Relaxed structures: Cmcm CsCuO(100) on Pbca HfO2(010)

1 cell of CsCuO(100) on 2 of HfO2(010), with [001] along [100]; the film is strained by +2.5% and +2.1% in the plane and −1.9% along its normal. The learned potential PET-MAD placed the film on the substrate, for up to three pairs of terminations. DFT then relaxed up to 6 Å on each side of the interface, with the rest of the substrate held and the rest of the film rigid, and the same atoms of each slab alone.

The interface (16 Cs, 16 Cu, 32 Hf and 80 O atoms), relaxed in r2SCAN+rVV10:
144
Lattice="5.037 0 0 0 10.4276 0 0 0 56" pbc="T T F"
O 2.057 3.417 6.883
O 4.573 4.408 6.886
O 2.057 8.63 6.883
O 4.573 9.621 6.886
Hf 3.691 2.945 7.891
Hf 1.172 4.876 7.891
Hf 3.691 8.159 7.891
Hf 1.172 10.09 7.891
O 2.486 1.197 8.699
O 5.004 1.41 8.699
O 2.486 6.411 8.699
O 5.004 6.624 8.699
O 0.038 3.901 9.312
O 2.557 3.92 9.312
O 0.038 9.114 9.312
O 2.557 9.134 9.312
Hf 3.79 0.231 10.147
Hf 1.271 2.375 10.147
Hf 3.79 5.445 10.147
Hf 1.271 7.589 10.147
O 0.634 0.657 11.09
O 3.152 1.951 11.091
O 0.634 5.871 11.09
O 3.152 7.165 11.091
O 0.655 3.249 11.905
O 3.173 4.573 11.905
O 0.655 8.463 11.905
O 3.173 9.787 11.905
Hf 3.807 2.79 12.846
Hf 1.288 5.031 12.846
Hf 3.807 8.004 12.846
Hf 1.288 10.245 12.846
O 5.025 1.242 13.76
O 2.506 1.365 13.76
O 5.025 6.456 13.76
O 2.506 6.578 13.76
O 2.531 3.849 14.229
O 0.012 3.972 14.229
O 2.531 9.063 14.229
O 0.012 9.185 14.229
Hf 3.749 0.183 15.143
Hf 1.23 2.424 15.143
Hf 3.749 5.397 15.143
Hf 1.23 7.638 15.143
O 1.856 0.645 16.077
O 4.375 1.962 16.077
O 1.856 5.859 16.077
O 4.375 7.176 16.077
O 1.856 3.252 16.896
O 4.375 4.569 16.896
O 1.856 8.466 16.896
O 4.375 9.783 16.896
Hf 3.749 2.79 17.83
Hf 1.23 5.031 17.83
Hf 3.749 8.004 17.83
Hf 1.23 10.245 17.83
O 2.531 1.242 18.744
O 0.012 1.365 18.744
O 2.531 6.456 18.744
O 0.012 6.578 18.744
O 5.025 3.849 19.213
O 2.506 3.972 19.213
O 5.025 9.063 19.213
O 2.506 9.185 19.213
Hf 3.807 0.183 20.127
Hf 1.288 2.424 20.127
Hf 3.807 5.397 20.127
Hf 1.288 7.638 20.127
O 3.185 7.192 21.046
O 0.669 0.632 21.053
O 3.175 1.958 21.074
O 0.667 5.862 21.067
O 0.635 3.255 21.87
O 3.163 4.555 21.866
O 0.655 8.479 21.896
O 3.176 9.793 21.894
Hf 1.281 4.942 22.826
Hf 3.797 8.031 22.779
Hf 1.264 10.259 22.827
Hf 3.799 2.826 22.852
O 0.008 1.298 23.663
O 2.518 1.362 23.703
O 0.013 6.464 23.659
O 2.556 6.502 23.655
O 2.515 3.847 24.246
O 2.515 9 24.206
O 5.029 3.984 24.293
O 5.03 9.207 24.264
Hf 3.704 0.287 24.987
Hf 1.208 7.509 24.971
Hf 3.725 5.53 25.11
Hf 1.224 2.325 25.312
O 2.055 0.596 26.072
O 4.697 6.992 26.115
O 4.572 1.6 26.165
O 2.196 6.271 26.159
O 1.559 3.409 26.963
Cu 2.852 4.069 28.061
Cu 0.29 4.17 28.057
Cs 3.287 7.47 28.536
Cs 0.835 0.856 28.603
O 4.072 4.688 29.241
Cs 0.767 6.077 31.333
Cs 3.422 2.437 31.381
O 0.725 0.339 31.507
O 3.244 8.16 31.459
Cu 1.988 9.463 31.485
Cu 4.505 9.459 31.477
Cs 0.841 1.022 34.332
O 3.356 2.95 34.331
Cu 4.619 4.248 34.332
Cu 2.102 4.255 34.334
O 0.841 5.551 34.335
Cs 3.36 7.482 34.335
O 0.841 0.337 37.282
Cs 3.36 2.268 37.282
Cs 0.841 6.235 37.279
O 3.356 8.164 37.279
Cu 2.102 9.469 37.281
Cu 4.619 9.461 37.28
Cs 0.841 1.022 40.226
O 3.356 2.95 40.226
Cu 4.619 4.248 40.227
Cu 2.102 4.255 40.228
O 0.841 5.551 40.229
Cs 3.36 7.482 40.23
O 0.841 0.337 43.177
Cs 3.36 2.268 43.177
Cs 0.841 6.235 43.174
O 3.356 8.164 43.173
Cu 2.102 9.469 43.176
Cu 4.619 9.461 43.175
Cs 0.844 1.016 46.078
Cs 3.367 7.497 46.079
O 3.353 2.943 46.223
Cu 2.098 4.258 46.224
Cu 4.614 4.251 46.223
O 0.836 5.563 46.227
O 0.822 0.356 48.942
O 3.34 8.161 48.938
Cu 2.086 9.478 48.945
Cu 4.602 9.469 48.945
Cs 3.362 2.115 49.102
Cs 0.841 6.405 49.106

The strained slab of Cmcm CsCuO(100) alone (16 Cs, 16 Cu and 16 O atoms), relaxed in r2SCAN+rVV10:
48
Lattice="5.037 0 0 0 10.4276 0 0 0 34.56" pbc="T T F"
Cs 0.865 1.162 6.947
Cs 3.384 7.308 6.951
O 3.373 2.921 7.107
Cu 2.114 4.235 7.109
Cu 4.632 4.235 7.11
O 0.854 5.549 7.109
O 0.861 0.324 9.823
O 3.38 8.14 9.829
Cu 2.12 9.444 9.824
Cu 4.638 9.446 9.824
Cs 3.383 2.271 9.951
Cs 0.866 6.193 9.955
Cs 0.866 0.999 12.859
O 3.381 2.928 12.859
Cu 2.126 4.232 12.861
Cu 4.644 4.225 12.86
O 0.865 5.528 12.863
Cs 3.385 7.459 12.863
O 0.865 0.314 15.81
Cs 3.385 2.245 15.81
Cs 0.866 6.213 15.807
O 3.381 8.142 15.807
Cu 2.126 9.446 15.809
Cu 4.644 9.439 15.807
Cs 0.866 0.999 18.754
O 3.381 2.928 18.754
Cu 2.126 4.232 18.756
Cu 4.644 4.225 18.755
O 0.865 5.528 18.757
Cs 3.385 7.459 18.758
O 0.865 0.314 21.704
Cs 3.385 2.245 21.705
Cs 0.866 6.213 21.701
O 3.381 8.142 21.701
Cu 2.126 9.446 21.704
Cu 4.644 9.439 21.702
Cs 0.868 0.993 24.605
Cs 3.391 7.475 24.607
O 3.378 2.92 24.751
Cu 2.123 4.235 24.752
Cu 4.639 4.228 24.751
O 0.86 5.54 24.755
O 0.847 0.333 27.47
O 3.364 8.139 27.466
Cu 4.627 9.446 27.472
Cu 2.11 9.455 27.473
Cs 3.386 2.092 27.63
Cs 0.866 6.382 27.634
